Relaxed point defects in Cd8Te7Se (F-43m)

Each is one defect in a periodic cell, named by the atoms that it adds and removes. Nearby atoms may have rearranged, and its site needn't be the most stable one. Unless it was free, the lattice is the bulk crystal's, which may come from another functional.

F in place of one Te atom (Cd32FSe4Te27, charge +1), loosely relaxed in r2SCAN+rVV10:
64
Lattice="0 12.9314 0 -12.9314 0 0 0 0 12.9314" pbc="T T T"
Se -0.007 6.474 0
Te -9.813 9.788 -0.001
Se -6.455 12.927 0
Cd -1.543 11.394 1.367
Cd -1.569 4.918 1.504
Cd -8.01 11.368 1.504
Cd -4.912 1.569 1.558
Cd -8.04 4.892 1.604
Cd -11.369 8.018 1.56
Cd -4.817 8.116 1.618
Cd -10.929 2.003 1.989
Te -0.006 9.792 3.118
Te -3.143 12.929 3.119
Te -6.457 3.228 3.235
Te -3.228 6.44 3.21
Te -9.703 6.475 3.233
Te -6.494 9.704 3.211
Te -0.066 3.259 3.269
Te -9.674 12.866 3.269
Cd -1.601 8.123 4.769
Cd -4.809 11.33 4.768
Cd -1.563 1.499 4.926
Cd -8.043 1.603 4.888
Cd -11.33 4.891 4.886
Cd -4.906 4.916 4.91
Cd -8.018 8.028 4.91
Cd -11.435 11.371 4.925
Te -3.228 3.208 6.44
Te -9.725 9.706 6.439
Te -3.258 9.673 6.427
Te -9.702 3.232 6.478
Se -6.479 6.455 6.459
Te -0.039 6.495 6.499
Te -6.434 12.896 6.498
Se -0.009 12.925 6.495
Cd -11.369 1.575 8.024
Cd -8.02 4.916 8.024
Cd -4.921 8.012 8.004
Cd -1.594 11.342 7.968
Cd -4.817 1.622 8.11
Cd -1.606 4.777 8.117
Cd -11.312 8.116 8.108
Cd -8.153 11.328 8.113
Te -6.49 3.213 9.705
Te -9.724 6.445 9.707
Te -3.258 6.43 9.678
Te -6.505 9.675 9.677
Te -0.084 9.703 9.712
Te -3.228 12.851 9.712
Te -0.016 3.117 9.798
Te -9.81 12.929 9.787
Cd -4.805 4.776 11.328
Cd -1.586 7.963 11.347
Cd -8.152 8.122 11.329
Cd -4.969 11.347 11.342
Cd -1.533 1.355 11.397
Cd -8.002 1.506 11.358
Cd -11.43 4.927 11.355
Cd -11.546 11.382 11.374
F -0.383 12.561 12.565
Te -3.138 3.114 12.924
Te -9.663 3.271 12.858
Te -6.433 6.495 12.896
Te -3.226 9.708 12.85

F in place of one Te atom (Cd32FSe4Te27, charge -1), relaxed in r2SCAN+rVV10:
64
Lattice="0 12.9314 0 -12.9314 0 0 0 0 12.9314" pbc="T T T"
Se -0.007 6.419 0.005
Te -3.34 3.202 0.093
Te -6.557 6.376 0.112
Te -9.419 3.411 0.271
Cd -11.237 1.718 1.545
Cd -8.036 11.335 1.538
Cd -5.014 1.425 1.57
Cd -1.611 4.926 1.589
Cd -11.378 7.975 1.569
Cd -4.819 8.044 1.564
Cd -1.604 11.356 1.609
Cd -7.412 4.619 2.388
F -6.646 2.076 2.938
Te -0.001 3.244 3.219
Te -9.625 6.456 3.167
Te -12.926 9.705 3.226
Te -6.477 9.668 3.216
Te -9.735 12.905 3.183
Te -3.237 0.032 3.26
Te -3.29 6.424 3.283
Cd -5.524 4.838 4.418
Cd -7.977 1.578 4.667
Cd -11.273 4.905 4.79
Cd -1.634 8.066 4.829
Cd -4.84 11.275 4.832
Cd -1.625 1.679 4.94
Cd -8.088 8.048 4.93
Cd -11.423 11.43 4.912
Te -3.443 3.418 6.225
Te -9.596 3.224 6.339
Te -6.429 0.035 6.438
Se -6.487 6.511 6.45
Se -0.036 0.083 6.458
Te -0.001 6.446 6.473
Te -3.222 9.693 6.504
Te -9.742 9.765 6.483
Cd -11.34 1.637 7.962
Cd -4.793 1.743 8.003
Cd -1.712 4.796 8.001
Cd -8.001 4.933 7.976
Cd -4.931 8.007 8.023
Cd -1.554 11.426 8.013
Cd -11.309 8.081 8.102
Cd -8.085 11.384 8.09
Te -9.701 0.101 9.709
Te -3.249 0.058 9.665
Te -6.485 3.248 9.69
Te -12.904 3.291 9.7
Te -9.713 6.407 9.708
Te -3.244 6.455 9.71
Te -6.483 9.7 9.698
Te -0.028 9.72 9.698
Cd -1.65 1.691 11.316
Cd -8.07 8.027 11.335
Cd -11.3 11.345 11.288
Cd -4.907 11.394 11.326
Cd -8.071 1.669 11.446
Cd -4.897 4.885 11.358
Cd -1.541 8.001 11.377
Cd -11.25 4.835 11.514
Te -12.916 0.062 12.916
Te -9.735 9.672 12.92
Te -3.221 9.73 12.897
Se -6.526 12.888 12.875

F in place of one Te atom (Cd32FSe4Te27, atomic moments summing to 0.5 μB), loosely relaxed in r2SCAN+rVV10:
64
Lattice="0 12.9314 0 -12.9314 0 0 0 0 12.9314" pbc="T T T"
Te -9.771 3.168 -0.001
F -0.053 12.718 0.152
Cd -11.558 1.399 1.349
Cd -4.896 1.579 1.521
Cd -1.546 4.907 1.534
Cd -11.356 8.026 1.527
Cd -8.026 11.401 1.539
Cd -1.468 11.447 1.476
Cd -8.105 4.823 1.592
Cd -4.802 8.132 1.591
Te -9.786 0.026 3.128
Te -12.921 3.16 3.138
Te -3.162 0.03 3.159
Te -6.449 3.23 3.219
Te -9.697 6.481 3.22
Te -3.214 6.465 3.211
Te -6.47 9.725 3.209
Te -12.897 9.759 3.17
Cd -8.123 1.608 4.792
Cd -11.327 4.816 4.795
Cd -1.595 8.13 4.804
Cd -4.801 11.343 4.799
Cd -1.532 1.579 4.899
Cd -4.897 4.927 4.891
Cd -8.01 8.045 4.89
Cd -11.355 11.409 4.897
Te -3.226 3.235 6.448
Te -9.698 9.718 6.448
Se -12.923 0.014 6.464
Te -6.459 0.015 6.455
Te -9.701 3.236 6.466
Te -12.92 6.478 6.457
Se -6.458 6.483 6.451
Te -3.214 9.723 6.469
Cd -11.371 1.578 8.028
Cd -8.012 4.929 8.004
Cd -4.898 8.044 8.006
Cd -1.548 11.404 8.026
Cd -4.796 1.606 8.12
Cd -1.598 4.829 8.103
Cd -11.324 8.141 8.113
Cd -8.107 11.344 8.108
Te -6.472 3.238 9.693
Te -9.694 6.475 9.696
Te -3.229 6.483 9.696
Te -6.447 9.722 9.7
Te -9.773 0.005 9.765
Te -3.125 0.035 9.786
Te -0.007 3.172 9.764
Te -12.927 9.79 9.77
Cd -4.802 4.815 11.325
Cd -8.114 8.144 11.324
Cd -8.032 1.577 11.359
Cd -11.36 4.907 11.353
Cd -1.534 8.027 11.355
Cd -4.892 11.416 11.351
Cd -11.534 11.55 11.523
Cd -1.322 1.383 11.569
Se -6.467 0.016 12.915
Te -3.136 3.156 12.906
Se -12.922 6.464 12.917
Te -6.46 6.478 12.92
Te -9.776 9.794 12.919
Te -3.167 9.768 12.898

F in place of one Te atom (Cd32FSe4Te27, charge +1), relaxed in HSE06:
64
Lattice="0 12.9314 0 -12.9314 0 0 0 0 12.9314" pbc="T T T"
Te -9.658 3.198 0.025
Te -3.229 3.264 0.001
Se -12.927 6.443 0.021
Te -9.707 9.677 0.013
Te -6.51 6.34 0.123
Cd -4.657 1.25 1.236
Cd -11.329 1.569 1.561
Cd -1.505 4.876 1.587
Cd -11.338 7.979 1.566
Cd -4.873 8.087 1.583
Cd -8.036 11.332 1.563
Cd -1.618 11.278 1.632
Cd -8.057 4.649 1.811
Te -9.664 0.021 3.198
Te -12.877 3.232 3.231
F -7.126 3.218 3.228
Te -3.228 6.462 3.201
Te -12.878 9.698 3.229
Te -6.468 9.691 3.232
Te -3.237 0.007 3.257
Te -9.655 6.436 3.262
Cd -8.067 1.804 4.656
Cd -1.616 8.127 4.829
Cd -1.508 1.595 4.869
Cd -11.326 4.902 4.892
Cd -8.037 8.064 4.902
Cd -4.877 11.312 4.863
Cd -11.344 11.421 4.894
Cd -4.649 5.233 5.222
Te -6.503 0.119 6.344
Se 0 0.02 6.444
Te -9.659 3.267 6.438
Te -9.707 9.719 6.45
Te -3.235 3.205 6.46
Se -6.504 6.518 6.524
Te -0.039 6.49 6.489
Te -3.244 9.718 6.477
Cd -11.34 1.571 7.971
Cd -8.07 11.381 8.011
Cd -1.536 11.389 8.007
Cd -4.878 1.6 8.085
Cd -1.614 4.831 8.117
Cd -8.034 4.9 8.063
Cd -11.3 8.1 8.093
Cd -4.904 8.086 8.074
Te -9.708 0.01 9.673
Te -12.875 3.234 9.697
Te -6.469 3.231 9.705
Te -9.706 6.45 9.717
Te -3.239 6.483 9.71
Te -6.531 9.696 9.701
Te -0.024 9.697 9.696
Te -3.246 12.916 9.678
Cd -8.041 1.559 11.329
Cd -1.617 1.635 11.266
Cd -4.872 4.882 11.306
Cd -11.304 11.301 11.293
Cd -4.905 11.322 11.313
Cd -11.338 4.898 11.416
Cd -8.075 8.016 11.378
Cd -1.532 8.011 11.382
Te -3.24 9.681 12.912
Se -6.506 12.873 12.878
Te -0.041 12.905 12.903

F in place of one Te atom (Cd32FSe4Te27, charge -1), relaxed in HSE06:
64
Lattice="0 12.9314 0 -12.9314 0 0 0 0 12.9314" pbc="T T T"
Se -0.01 6.429 0.008
Te -3.342 3.2 0.095
Te -6.54 6.388 0.107
Te -9.438 3.395 0.25
Cd -8.039 11.328 1.541
Cd -5.013 1.417 1.572
Cd -11.242 1.709 1.556
Cd -1.612 4.926 1.589
Cd -11.375 7.985 1.572
Cd -4.818 8.054 1.564
Cd -1.603 11.353 1.61
Cd -7.415 4.635 2.381
F -6.653 2.075 2.932
Te -0.004 3.248 3.219
Te -9.632 6.464 3.181
Te -12.93 9.705 3.229
Te -6.478 9.674 3.217
Te -9.737 12.892 3.186
Te -3.239 0.019 3.255
Te -3.282 6.435 3.264
Cd -5.505 4.849 4.428
Cd -7.976 1.564 4.665
Cd -11.274 4.904 4.792
Cd -1.635 8.069 4.829
Cd -4.84 11.269 4.832
Cd -1.621 1.669 4.927
Cd -8.093 8.057 4.926
Cd -11.42 11.422 4.912
Te -3.424 3.402 6.242
Te -9.592 3.222 6.336
Te -6.432 0.023 6.438
Se -0.032 0.082 6.46
Te -12.929 6.455 6.468
Se -6.501 6.524 6.458
Te -3.219 9.697 6.503
Te -9.743 9.761 6.485
Cd -11.334 1.641 7.965
Cd -4.802 1.733 8.008
Cd -1.707 4.815 8.007
Cd -8.005 4.934 7.979
Cd -4.928 8.013 8.024
Cd -1.556 11.425 8.017
Cd -11.311 8.083 8.105
Cd -8.088 11.379 8.091
Te -9.703 0.096 9.707
Te -3.248 0.059 9.669
Te -12.907 3.286 9.698
Te -6.485 3.251 9.688
Te -9.708 6.417 9.706
Te -3.248 6.46 9.714
Te -6.486 9.697 9.696
Te -0.025 9.721 9.698
Cd -1.65 1.689 11.32
Cd -8.071 8.031 11.337
Cd -11.302 11.347 11.288
Cd -4.903 11.384 11.32
Cd -8.066 1.662 11.438
Cd -4.897 4.883 11.357
Cd -1.543 8.007 11.373
Cd -11.256 4.846 11.503
Te -12.917 0.062 12.918
Te -9.735 9.677 12.916
Te -3.219 9.73 12.898
Se -6.522 12.875 12.872

In in place of one Cd atom (Cd31InSe4Te28, charge -1), relaxed in r2SCAN+rVV10:
64
Lattice="0 12.9314 0 -12.9314 0 0 0 0 12.9314" pbc="T T T"
Te -12.923 0.015 0.009
Se -6.469 0.029 0.028
Te -6.429 6.427 0.017
Te -9.689 9.695 0.047
Te -3.177 9.679 0.021
Cd -4.891 1.587 1.517
Cd -11.424 8.024 1.506
Cd -11.288 1.616 1.64
Cd -8.064 4.822 1.616
Cd -1.555 4.924 1.555
Cd -4.827 8.087 1.631
Cd -1.589 11.313 1.64
Cd -7.978 11.368 1.57
Te -3.219 0.048 3.211
Te -6.462 3.173 3.222
Te -0.018 3.227 3.229
Te -9.771 6.434 3.166
Te -12.889 9.698 3.244
Te -9.689 12.89 3.249
Te -3.225 6.437 3.267
Te -6.462 9.692 3.257
Cd -8.081 7.915 4.847
Cd -8.05 1.562 4.878
Cd -1.552 1.569 4.927
Cd -11.31 4.818 4.866
Cd -4.878 4.799 4.891
Cd -1.567 8.068 4.86
Cd -4.701 11.275 4.871
Cd -11.361 11.367 4.953
Se -6.581 6.208 6.328
Se -12.908 0.028 6.464
Te -9.712 3.171 6.475
Te -3.187 3.226 6.51
Te -12.913 6.424 6.505
Te -9.675 9.699 6.472
Te -6.433 12.863 6.502
Te -3.076 9.694 6.557
In -5.966 8.941 6.988
Cd -11.416 1.587 8.042
Cd -8.031 4.815 8.044
Cd -4.831 1.607 8.099
Cd -11.295 8.09 8.1
Cd -1.455 11.408 8.066
Cd -1.726 4.977 8.209
Cd -8.067 11.292 8.224
Te -3.423 6.734 9.491
Te -9.729 0.051 9.72
Te -6.424 3.232 9.745
Te -0.021 3.281 9.701
Te -9.67 6.44 9.711
Te -3.213 12.903 9.727
Te -12.917 9.678 9.757
Te -6.398 9.736 9.868
Cd -4.71 4.98 11.197
Cd -1.617 1.643 11.312
Cd -1.65 7.923 11.28
Cd -11.287 11.308 11.339
Cd -8.003 1.57 11.376
Cd -11.376 4.925 11.377
Cd -8.066 8.073 11.356
Cd -4.865 11.41 11.483
Te -9.706 3.227 12.915
Te -3.235 3.278 12.914
Se -0.035 6.467 12.899

In in place of one Cd atom (Cd63InSe8Te56, charge +1), relaxed in r2SCAN+rVV10:
128
Lattice="-12.9314 0 12.9314 0 12.9314 12.9314 -12.9314 12.9314 0" pbc="T T T"
Te -3.242 3.227 0.016
Te -6.472 6.46 0.011
Te -9.705 9.692 0.019
Te -12.93 12.936 0.007
Te -3.24 0.019 3.23
Te -6.451 3.235 3.236
Te -0.006 3.226 3.218
Te -3.224 6.442 3.235
Te -9.698 6.482 3.236
Te -12.915 9.692 3.23
Te -6.49 9.707 3.239
Te -9.706 12.924 3.226
Cd -4.918 4.911 4.909
Cd -8.023 8.013 4.911
Cd -11.422 11.359 4.934
Cd -14.505 14.447 4.933
Te -3.225 3.239 6.437
Te -9.697 9.712 6.438
Te -6.478 0.01 6.468
Te -9.699 3.236 6.48
Se -6.467 6.468 6.466
Te -0.011 6.462 6.464
Te -16.166 9.701 6.481
Te -3.234 9.698 6.482
Se -12.933 12.935 6.481
Te -6.472 12.922 6.466
Te -9.706 16.158 6.487
Cd -8.021 4.908 8.009
Cd -4.911 8.018 8.017
Cd -14.494 11.37 8.032
Cd -11.378 14.485 8.043
Cd -11.312 8.089 8.083
Cd -8.094 11.308 8.097
Cd -17.775 14.553 8.086
Cd -14.554 17.77 8.098
Te -9.702 0.023 9.694
Te -12.912 3.23 9.691
Te -6.492 3.24 9.706
Te -9.695 6.444 9.701
Te -16.166 6.483 9.701
Te -3.236 6.486 9.697
Te -19.382 9.699 9.701
Te -12.944 9.701 9.703
Te -6.446 9.7 9.694
Te -0.023 9.709 9.708
Te -16.167 12.921 9.704
Te -3.225 12.908 9.706
Te -9.698 12.95 9.706
Te -12.915 16.169 9.707
Te -6.484 16.16 9.699
Te -9.704 19.381 9.7
Cd -8.093 8.099 11.306
Cd -11.312 11.316 11.318
Cd -14.547 14.551 11.317
Cd -17.768 17.774 11.311
Cd -11.417 4.94 11.351
Cd -14.491 8.026 11.373
Cd -17.838 11.371 11.375
Cd -4.922 11.379 11.379
Cd -20.924 14.447 11.356
Cd -8.022 14.486 11.384
Cd -11.376 17.841 11.385
Cd -14.483 20.942 11.379
Te -9.714 3.226 12.922
Se -12.931 6.476 12.936
Te -6.476 6.47 12.922
Te -16.166 9.7 12.917
Te -9.699 9.705 12.948
Te -3.229 9.706 12.907
Se -19.39 12.934 12.939
Te -12.933 12.934 12.944
Se -6.47 12.931 12.934
Te -16.162 16.168 12.948
Te -9.701 16.164 12.915
Se -12.934 19.395 12.934
Cd -14.51 4.929 14.444
Cd -20.93 11.35 14.45
Cd -11.379 8.04 14.484
Cd -8.024 11.382 14.488
In -24.241 14.547 14.548
Cd -17.821 14.483 14.485
Cd -4.93 14.484 14.488
Cd -14.48 17.837 14.488
Cd -11.376 20.931 14.488
Cd -17.776 8.084 14.553
Cd -14.552 11.309 14.556
Cd -11.307 14.554 14.556
Cd -21 17.795 14.58
Cd -8.096 17.765 14.557
Cd -17.775 21.019 14.556
Cd -14.58 24.213 14.589
Te -9.707 6.486 16.157
Te -12.914 9.705 16.168
Te -6.485 9.7 16.161
Te -9.701 12.917 16.164
Te -16.16 12.95 16.168
Te -19.38 16.159 16.157
Te -12.947 16.163 16.164
Te -16.166 19.38 16.161
Cd -14.552 8.094 17.771
Cd -17.766 11.309 17.773
Cd -11.377 11.384 17.841
Cd -14.478 14.485 17.841
Cd -20.997 14.58 17.797
Cd -8.095 14.555 17.769
Cd -24.213 17.795 17.797
Cd -17.839 17.846 17.849
Cd -11.308 17.767 17.769
Cd -20.948 20.956 17.848
Cd -14.559 21.004 17.786
Cd -17.789 24.236 17.785
Te -9.706 9.701 19.378
Se -12.933 12.933 19.398
Te -16.165 16.16 19.378
Se -19.402 19.395 19.397
Te -12.928 19.386 19.4
Cd -14.483 11.376 20.942
Cd -11.374 14.486 20.934
Cd -17.846 20.947 20.95
Cd -17.773 14.553 21.021
Cd -20.948 17.846 20.958
Cd -14.564 17.776 21.014
Cd -24.24 21.02 21.021
Cd -21.016 24.23 21.013
Cd -14.571 14.583 24.22
Cd -17.786 17.78 24.236
Cd -21.012 21.007 24.236
Cd -24.206 24.221 24.22

In in place of one Cd atom (Cd31InSe4Te28, charge +1), loosely relaxed in HSE06:
64
Lattice="0 12.9314 0 -12.9314 0 0 0 0 12.9314" pbc="T T T"
Te -12.919 0.012 0.028
Te -3.242 3.227 0.014
Te -6.476 6.458 -0.001
Se -0.004 6.471 0.003
Te -9.703 9.692 0.016
Se -6.465 12.929 0.005
Cd -1.574 4.923 1.517
Cd -8.009 11.358 1.524
In -11.307 1.627 1.611
Cd -4.909 1.559 1.555
Cd -8.077 4.861 1.645
Cd -11.375 8.027 1.554
Cd -4.844 8.087 1.619
Cd -1.645 11.293 1.656
Te -9.73 0 3.214
Te -3.245 0.018 3.237
Te -6.452 3.23 3.228
Te -0.002 3.205 3.213
Te -3.228 6.44 3.227
Te -9.707 6.485 3.23
Te -12.921 9.69 3.234
Te -6.49 9.703 3.23
Cd -1.626 8.082 4.845
Cd -4.847 11.307 4.847
Cd -1.571 1.522 4.928
Cd -8.075 1.651 4.851
Cd -11.285 4.859 4.852
Cd -4.909 4.915 4.907
Cd -8.02 8.027 4.909
Cd -11.42 11.366 4.923
Te -3.229 3.23 6.442
Te -9.708 9.709 6.437
Te -6.48 0 6.458
Te -9.707 3.227 6.483
Se -6.473 6.462 6.464
Te -0.003 6.454 6.461
Te -3.237 9.694 6.478
Se -0.007 12.929 6.48
Cd -11.373 1.56 8.023
Cd -8.022 4.911 8.019
Cd -4.911 8.022 8.017
Cd -1.567 11.365 8.027
Cd -4.843 1.622 8.08
Cd -1.626 4.845 8.086
Cd -11.309 8.092 8.078
Cd -8.09 11.307 8.082
Te -9.701 0.018 9.697
Te -12.915 3.23 9.698
Te -6.486 3.231 9.702
Te -9.701 6.449 9.701
Te -3.235 6.479 9.698
Te -6.455 9.699 9.695
Te -0.012 9.703 9.707
Te -3.231 12.919 9.707
Cd -1.632 1.649 11.295
Cd -4.843 4.851 11.302
Cd -8.082 8.091 11.302
Cd -11.28 11.3 11.294
Cd -7.996 1.525 11.354
Cd -11.41 4.94 11.352
Cd -1.561 8.028 11.366
Cd -4.91 11.373 11.366
Te -9.719 3.217 12.925
Te -3.232 9.704 12.918

In in place of one Cd atom (Cd31InSe4Te28, atomic moments summing to 0.5 μB), relaxed in HSE06:
64
Lattice="0 12.9314 0 -12.9314 0 0 0 0 12.9314" pbc="T T T"
Te -12.926 0.006 0.006
Se -6.459 0 -0.001
Te -3.242 3.23 0.021
Te -9.701 9.693 0.022
Cd -1.569 4.938 1.519
Cd -7.994 11.365 1.522
In -11.311 1.623 1.619
Cd -4.915 1.552 1.555
Cd -8.075 4.861 1.638
Cd -11.381 8.02 1.554
Cd -4.842 8.091 1.624
Cd -1.64 11.295 1.649
Te -3.242 0.017 3.235
Te -6.453 3.231 3.227
Te -0.016 3.216 3.22
Te -3.237 6.44 3.234
Te -9.704 6.483 3.227
Te -12.918 9.692 3.233
Te -6.492 9.697 3.235
Te -9.718 12.918 3.221
Cd -8.079 1.648 4.849
Cd -11.288 4.855 4.849
Cd -1.631 8.087 4.841
Cd -4.845 11.302 4.842
Cd -1.572 1.521 4.938
Cd -4.92 4.915 4.914
Cd -8.019 8.015 4.915
Cd -11.416 11.362 4.936
Te -3.233 3.238 6.444
Te -9.698 9.702 6.442
Te -6.473 0.001 6.456
Se -0.003 0 6.479
Te -9.706 3.229 6.486
Se -6.47 6.465 6.465
Te -0.002 6.46 6.457
Te -3.239 9.693 6.484
Cd -11.379 1.553 8.021
Cd -8.016 4.918 8.014
Cd -4.917 8.016 8.018
Cd -1.56 11.372 8.021
Cd -4.839 1.623 8.082
Cd -1.626 4.848 8.084
Cd -11.309 8.094 8.081
Cd -8.085 11.307 8.081
Te -9.698 0.017 9.693
Te -12.915 3.234 9.694
Te -6.487 3.231 9.699
Te -9.703 6.447 9.699
Te -3.235 6.481 9.696
Te -6.453 9.699 9.694
Te -0.018 9.7 9.705
Te -3.233 12.914 9.705
Cd -1.64 1.653 11.289
Cd -4.842 4.846 11.3
Cd -8.088 8.094 11.299
Cd -11.279 11.293 11.289
Cd -7.996 1.523 11.359
Cd -11.412 4.94 11.359
Cd -1.563 8.023 11.372
Cd -4.914 11.371 11.371
Te -9.714 3.221 12.92
Te -6.471 6.465 12.926
Se -0.002 6.476 12.93
Te -3.232 9.703 12.916

In in place of one Cd atom (Cd31InSe4Te28, charge -1), relaxed in HSE06:
64
Lattice="0 12.9314 0 -12.9314 0 0 0 0 12.9314" pbc="T T T"
Se -6.481 0.023 0.03
Te -9.746 3.406 0.014
Te -6.469 6.496 0.01
Se -0.064 6.482 0.037
Te -9.749 9.71 0.028
Te -3.253 3.272 0.053
In -10.163 0.507 0.506
Cd -4.903 1.554 1.562
Cd -11.379 8.002 1.561
Cd -4.801 8.072 1.626
Cd -1.45 4.792 1.68
Cd -8.082 4.908 1.668
Cd -1.641 11.321 1.666
Cd -8.053 11.382 1.659
Te -12.713 3.01 3
Te -3.204 6.419 3.234
Te -6.457 9.668 3.244
Te -3.238 0.046 3.272
Te -6.458 3.244 3.255
Te -9.733 6.488 3.292
Te -12.916 9.704 3.258
Te -9.701 0.002 3.412
Cd -11.419 4.724 4.733
Cd -1.44 1.682 4.787
Cd -1.628 8.09 4.846
Cd -4.858 11.331 4.847
Cd -8.078 1.672 4.924
Cd -4.905 4.922 4.915
Cd -8.033 8.033 4.922
Cd -11.412 11.389 4.981
Te -3.202 3.231 6.414
Te -0.005 6.422 6.422
Te -6.464 0.003 6.504
Se -0.058 0.035 6.483
Te -9.738 3.281 6.507
Se -6.468 6.477 6.479
Te -9.698 9.701 6.478
Te -3.254 9.7 6.483
Cd -11.388 1.558 8.017
Cd -8.036 4.932 8.03
Cd -4.928 8.048 8.042
Cd -11.318 8.05 8.036
Cd -1.585 11.395 8.021
Cd -4.805 1.635 8.061
Cd -1.632 4.853 8.082
Cd -8.114 11.337 8.121
Te -0.064 9.637 9.641
Te -9.75 0.023 9.721
Te -6.461 3.245 9.674
Te -12.929 3.258 9.708
Te -9.702 6.484 9.7
Te -3.256 6.483 9.701
Te -6.462 9.725 9.733
Te -3.251 12.927 9.712
Cd -1.672 1.679 11.307
Cd -4.859 4.857 11.329
Cd -8.113 8.118 11.336
Cd -11.445 11.279 11.279
Cd -8.055 1.674 11.386
Cd -11.423 5 11.373
Cd -1.587 8.023 11.394
Cd -4.925 11.422 11.42
Te -0.111 0.013 12.917
Te -3.241 9.718 12.927

Br in place of one Se atom (BrCd32Se3Te28, charge -1), relaxed in r2SCAN+rVV10:
64
Lattice="0 12.9314 0 -12.9314 0 0 0 0 12.9314" pbc="T T T"
Se -6.476 0.015 0.045
Te -3.22 3.205 0.009
Se -0.02 6.462 0.018
Te -9.725 9.7 0.02
Te -6.469 6.459 0.066
Cd -4.867 1.527 1.57
Cd -11.311 1.59 1.638
Cd -8.178 4.76 1.579
Cd -1.525 4.871 1.555
Cd -11.416 8.027 1.557
Cd -4.749 8.156 1.593
Cd -1.609 11.314 1.629
Cd -8.054 11.391 1.562
Te -6.474 3.171 3.151
Te -3.179 6.438 3.174
Te -9.742 6.469 3.162
Te -6.472 9.732 3.17
Te -3.193 0.009 3.269
Te -0.016 3.188 3.257
Te -12.921 9.713 3.264
Te -9.73 12.893 3.277
Cd -5.551 5.518 4.529
Cd -7.46 7.458 4.665
Cd -8.055 1.607 4.83
Cd -11.318 4.873 4.808
Cd -1.618 8.053 4.833
Cd -4.881 11.323 4.818
Cd -1.63 1.639 5.011
Cd -11.293 11.265 5.001
Te -3.457 3.457 6.195
Te -9.471 9.467 6.22
Se -12.927 12.916 6.427
Te -9.708 3.226 6.462
Te -12.929 6.455 6.484
Te -3.248 9.692 6.466
Te -6.468 12.924 6.495
Br -6.626 6.63 7.568
Cd -4.743 1.718 7.936
Cd -1.721 4.76 7.931
Cd -11.384 1.523 7.992
Cd -11.187 8.128 7.958
Cd -8.147 11.194 7.958
Cd -1.542 11.382 7.989
Cd -8.299 4.64 8.431
Cd -4.648 8.293 8.442
Te -3.235 0.021 9.63
Te -0.042 3.218 9.61
Te -12.896 9.677 9.61
Te -9.698 12.878 9.626
Te -6.417 3.099 9.777
Te -3.129 6.392 9.781
Te -9.851 6.483 9.835
Te -6.507 9.841 9.832
Cd -1.616 1.615 11.277
Cd -8.067 8.064 11.344
Cd -11.317 11.292 11.277
Cd -8.041 1.45 11.367
Cd -11.511 4.858 11.393
Cd -4.88 4.853 11.35
Cd -1.467 8.031 11.352
Cd -4.894 11.506 11.409
Te -9.764 3.159 12.836
Te -3.178 9.747 12.831
Te 0 12.919 12.905
